Computed properties of PbNiBiF (P4/nmm)

This crystal was modelled from PbFeBiF (P4/nmm; itself a constructed crystal) by replacing Fe by Ni.

PBEsol: plane-wave DFT (VASP), gave the structure
HSE06: hybrid DFT (VASP), at the PBEsol geometry
LDA+U: plane-wave DFT (GPAW; U = 4.0 eV on Fe 3d, U = 6.2 eV on Ni 3d), at the PBEsol geometry

Computing times, on virtual CPUs of a shared Intel Xeon server
Method | k-points | One run
PBEsol (VASP) | 10×10×4 | not given
LDA+U (GPAW) | 10×10×4 | 7.5 min on 2 CPUs
MS-B86bl (VASP) | 10×10×4 | not given
HSE06 (VASP) | 8×8×4 | not given
PBEsol+DMFT (w2dynamics) | 10×10×4 | not given
One run is the wall time to compute the 8-atom cell from scratch, at fixed geometry with those k-points, plus any analysis of its bands, orbitals and charges, which differs between methods. HSE06 (VASP) takes its exact exchange from every second k-point along each axis. DMFT's k-points and times are for primitive cells, which can have fewer atoms, and one run covers its bands and all the iterations of its loop.

The properties listed below are for a state with no moment on Ni. HSE06 tends to make a metal's bands too wide and its moments too large, so a GGA is often nearer to measurement. The density of states is a broadened average over interpolated bands, and can be 20% or more from the value at the Fermi level itself.

The crystal is tetragonal, P4/nmm (No. 129, origin choice 1), with a = 3.912 Å, c = 10.471 Å. Its sites are F 2b (0, 0, 1/2); Ni 2a (0, 0, 0); Pb 2c (1/2, 0, 0.3478); Bi 2c (0, 1/2, 0.1628).

Property | Method and value
Formation energy (eV/atom) | PBEsol gives −0.699
Volume per atom (Å³) | PBEsol gives 20.03
Density of states at E_F (states/eV per atom) | PBEsol gives 0.64, HSE06 gives 0.39, LDA+U gives 0.53

It has no band gap in PBEsol, and the states at the Fermi level are mainly Ni d. It has none in HSE06 either. r2SCAN in the program VASP has no result, as it relaxes the crystal to another structure. The machine-learned potential CHGNet 0.3.0 has no result, as it relaxes the parent to another structure. Dynamical mean-field theory (PBEsol+DMFT in w2dynamics; U = 8.9 eV and J = 0.93 eV on Ni d; a static U of 12 eV on F p) describes the paramagnet at 600 K. Such results depend on U and J, and some true Mott insulators stay metals. The paramagnet is a Fermi liquid. It has a mass enhancement of 1.4 and no large unscreened d moment.